Relaxed point defects in Ni3Si (I-4)

Each is one defect in a periodic cell, named by the atoms that it adds and removes. Nearby atoms may have rearranged, and its site needn't be the most stable one. Unless it was free, the lattice is the bulk crystal's, which may come from another functional.

One Ni vacancy (Ni71Si24), relaxed in r2SCAN:
95
Lattice="0 -8.9126 -4.3826 -8.9126 0 -4.3826 0 0 -13.1479" pbc="T T T"
Si -6.526 -8.512 -19.938
Ni -7.366 -6.964 -18.58
Ni -5.722 -8.64 -17.707
Si -7.026 -4.833 -17.632
Si -4.112 -7.019 -17.446
Ni -8.648 -3.225 -17.414
Ni -8.229 -7.946 -16.494
Ni -1.971 -7.337 -16.472
Ni -6.936 -1.611 -16.475
Ni -6.018 -6.411 -16.382
Ni -3.485 -5.152 -16.363
Ni -5.422 -3.789 -16.365
Si -6.333 -8.532 -15.453
Ni -7.701 -4.719 -15.456
Ni -1.217 -4.198 -15.447
Si -0.343 -6.407 -15.285
Ni -4.173 -7.697 -15.229
Si -8.554 -2.555 -15.247
Ni -4.774 -1.189 -15.239
Ni -2.484 -6.024 -14.277
Ni -5.13 -5.423 -14.302
Ni -3.779 -3.473 -14.308
Ni -6.423 -2.906 -14.278
Ni -0.964 -8.215 -14.161
Ni -7.354 -6.96 -14.206
Ni -1.532 -1.914 -14.156
Ni -7.946 -0.697 -14.168
Ni -5.672 -8.648 -13.264
Si -1.897 -4.066 -13.256
Ni -3.273 -0.243 -13.263
Si -7.02 -4.85 -13.246
Ni -0.271 -5.674 -13.051
Si -4.847 -1.88 -13.057
Si -4.074 -7.023 -13.048
Ni -8.643 -3.249 -13.033
Ni -8.227 -7.956 -12.109
Ni -1.963 -7.35 -12.082
Ni -6.943 -1.558 -12.082
Ni -0.51 -0.766 -12.06
Ni -6.011 -6.428 -12.008
Ni -3.487 -5.138 -11.989
Ni -5.43 -3.775 -11.992
Ni -2.899 -2.485 -12.02
Ni -7.701 -4.747 -11.064
Ni -1.226 -4.192 -11.078
Si -2.523 -0.383 -11.087
Si -6.352 -8.543 -11.042
Si -0.378 -6.347 -10.859
Si -8.524 -2.574 -10.856
Ni -4.187 -7.704 -10.839
Ni -4.706 -1.219 -10.842
Ni -2.496 -6.016 -9.897
Ni -5.141 -5.429 -9.924
Ni -3.77 -3.489 -9.933
Ni -6.411 -2.913 -9.901
Ni -0.966 -8.231 -9.794
Ni -7.36 -6.979 -9.787
Ni -1.551 -1.95 -9.824
Ni -7.937 -0.683 -9.8
Ni -5.653 -8.669 -8.876
Si -7.028 -4.851 -8.865
Si -1.888 -4.077 -8.868
Ni -3.231 -0.269 -8.896
Si -4.079 -7.023 -8.665
Si -4.835 -1.895 -8.668
Ni -0.27 -5.69 -8.639
Ni -8.646 -3.241 -8.648
Ni -1.972 -7.361 -7.701
Ni -6.953 -1.559 -7.711
Ni -0.672 -0.979 -7.734
Ni -6.025 -6.427 -7.634
Ni -3.483 -5.137 -7.608
Ni -5.433 -3.779 -7.611
Ni -2.898 -2.5 -7.635
Ni -7.706 -4.748 -6.695
Ni -1.216 -4.198 -6.684
Si -2.558 -0.386 -6.683
Ni -4.237 -7.703 -6.473
Si -0.383 -6.375 -6.457
Si -8.538 -2.567 -6.478
Ni -4.72 -1.226 -6.458
Ni -5.157 -5.423 -5.555
Ni -3.772 -3.497 -5.553
Ni -2.514 -6.019 -5.516
Ni -6.417 -2.907 -5.524
Ni -0.993 -8.244 -5.394
Ni -1.554 -1.967 -5.442
Ni -7.946 -0.707 -5.392
Si -1.903 -4.072 -4.477
Ni -3.222 -0.275 -4.501
Ni -0.289 -5.671 -4.273
Si -4.82 -1.911 -4.284
Ni -0.699 -0.967 -3.347
Ni -2.902 -2.496 -3.229
Si -2.588 -0.383 -2.28
